Relaxed point defects in Mg2HgTe3 (Cc)

Each is one defect in a periodic cell, named by the atoms that it adds and removes. Nearby atoms may have rearranged, and its site needn't be the most stable one. Unless it was free, the lattice is the bulk crystal's, which may come from another functional.

One interstitial K atom (Hg8KMg16Te24, charge +1), loosely relaxed in r2SCAN+rVV10:
49
Lattice="6.6228 -6.8543 -7.4737 6.6228 6.8543 -7.4737 9.2107 -6.8543 7.4803" pbc="T T T"
Mg 11.953 -1.163 -11.272
Te 10.643 -3.396 -10.275
Te 10.701 1.1 -10.287
Te 14.537 -1.306 -10.238
Mg 10.652 -3.449 -7.506
Mg 10.637 1.125 -7.524
Mg 6.672 3.403 -7.513
Mg 14.611 -5.796 -7.433
Hg 6.703 -1.206 -7.401
Hg 14.49 -1.207 -7.358
Te 17.242 -5.689 -6.589
Te 13.248 1.184 -6.583
Te 9.277 3.351 -6.569
Te 9.175 -5.578 -6.515
Te 13.235 -3.568 -6.513
Te 9.397 -1.159 -6.543
K 10.549 -7.926 -4.752
Hg 17.225 -5.69 -3.762
Mg 5.338 -3.526 -3.796
Mg 9.395 -1.134 -3.795
Hg 5.287 1.192 -3.82
Mg 13.525 -8.014 -3.706
Mg 13.261 -3.469 -3.743
Hg 13.237 1.106 -3.744
Mg 9.225 3.137 -3.69
Hg 9.051 -5.583 -3.247
Te 3.96 -1.216 -3.09
Te 11.936 -10.256 -2.812
Te 16.059 -8.071 -2.773
Te 11.98 -5.736 -2.76
Te 15.869 -3.412 -2.805
Te 11.959 -1.217 -2.803
Te 7.876 -3.198 -2.711
Te 7.923 0.971 -2.743
Hg 3.591 -0.973 -0.416
Mg 15.815 -12.594 -0.067
Mg 11.922 -10.281 -0.032
Mg 11.929 -5.767 0.005
Mg 7.97 -3.383 0.085
Hg 11.908 -1.193 0.052
Te 14.525 -10.356 0.921
Te 10.596 -8.03 0.884
Te 14.568 -5.713 0.854
Te 10.594 -3.526 0.935
Te 14.611 -1.18 0.921
Te 6.621 -1.149 0.941
Mg 10.487 -8.023 3.637
Mg 10.643 -3.506 3.702
Te 9.302 -5.738 4.648

One interstitial K atom (Hg8KMg16Te24, charge -1), relaxed in r2SCAN+rVV10:
49
Lattice="6.6228 -6.8543 -7.4737 6.6228 6.8543 -7.4737 9.2107 -6.8543 7.4803" pbc="T T T"
Mg 11.971 -1.069 -11.266
Te 14.6 -1.092 -10.363
Te 10.624 -3.276 -10.284
Te 10.655 1.179 -10.306
Mg 10.569 -3.35 -7.509
Hg 14.529 -1.205 -7.515
Mg 10.62 1.266 -7.498
Mg 14.605 -5.69 -7.387
Hg 6.785 -1.084 -7.231
Te 9.148 -5.559 -6.794
Te 17.254 -5.558 -6.556
Te 13.17 -3.488 -6.526
Te 13.258 1.091 -6.518
Te 9.46 -1.063 -6.443
Te 8.94 3.131 -6.354
Te 13.843 -7.97 -6.172
K 10.67 -7.972 -5.398
Hg 8.998 -5.377 -4.019
Hg 5.07 1.132 -3.79
Mg 17.225 -10.264 -3.74
Hg 17.16 -5.656 -3.711
Mg 13.186 -3.444 -3.747
Mg 5.179 -3.248 -3.66
Mg 9.287 -1.047 -3.688
Hg 13.139 1.176 -3.686
Mg 9.046 3.252 -3.611
Mg 13.463 -7.937 -3.462
Te 11.832 -5.716 -2.87
Te 11.801 -10.169 -2.812
Te 15.792 -3.336 -2.806
Te 11.884 -1.181 -2.754
Te 7.868 -3.232 -2.724
Te 3.784 -1.051 -2.703
Te 7.788 1.039 -2.66
Te 16.044 -8.013 -2.612
Hg 5.101 -2.932 -0.554
Mg 11.864 -5.775 -0.103
Mg 15.732 -12.458 -0.024
Mg 11.946 -10.18 -0.028
Mg 15.733 -3.379 -0.022
Mg 7.958 -3.464 0.087
Hg 11.785 -1.14 0.113
Te 10.569 -7.987 0.937
Te 14.442 -5.668 0.866
Te 14.521 -1.067 0.92
Te 14.496 -10.219 1.022
Te 10.616 -3.555 0.958
Mg 10.484 -7.922 3.711
Te 9.211 -5.631 4.676

One interstitial K atom (Hg8KMg16Te24, atomic moments summing to 0.6 μB), relaxed in r2SCAN+rVV10:
49
Lattice="6.6228 -6.8543 -7.4737 6.6228 6.8543 -7.4737 9.2107 -6.8543 7.4803" pbc="T T T"
Mg 11.961 -1.082 -11.248
Te 10.622 -3.295 -10.256
Te 14.591 -1.1 -10.35
Te 10.679 1.196 -10.28
Mg 10.592 -3.388 -7.483
Hg 14.529 -1.163 -7.502
Mg 10.58 1.122 -7.499
Mg 14.574 -5.692 -7.411
Hg 6.728 -1.101 -7.302
Te 9.134 -5.568 -6.759
Te 13.221 1.167 -6.573
Te 17.21 -5.604 -6.547
Te 13.198 -3.468 -6.515
Te 9.395 -1.14 -6.439
Te 9.076 3.158 -6.41
K 10.594 -7.895 -5.206
Hg 8.906 -5.347 -3.984
Mg 5.18 -3.28 -3.765
Hg 17.191 -5.646 -3.701
Mg 13.198 -3.445 -3.734
Mg 9.288 -1.075 -3.686
Hg 5.14 1.16 -3.743
Hg 13.142 1.175 -3.729
Mg 9.102 3.264 -3.607
Mg 13.445 -7.93 -3.491
Te 11.826 -5.7 -2.857
Te 11.826 -10.173 -2.814
Te 15.804 -3.359 -2.786
Te 11.892 -1.172 -2.779
Te 16.032 -8.015 -2.68
Te 7.799 -3.202 -2.681
Te 3.837 -1.093 -2.731
Te 7.833 1.053 -2.686
Hg 4.946 -2.676 -0.461
Mg 11.918 -5.782 -0.091
Mg 15.732 -12.47 -0.047
Mg 11.871 -10.204 -0.03
Mg 15.787 -3.371 -0.015
Mg 8.097 -3.496 0.09
Hg 11.847 -1.115 0.078
Te 14.498 -5.656 0.907
Te 14.558 -1.077 0.94
Te 14.452 -10.24 0.953
Te 10.571 -7.97 0.956
Te 10.697 -3.538 0.969
Te 7.064 -1.182 1.185
Mg 10.476 -7.951 3.735
Mg 10.613 -3.436 3.742
Te 9.208 -5.65 4.655
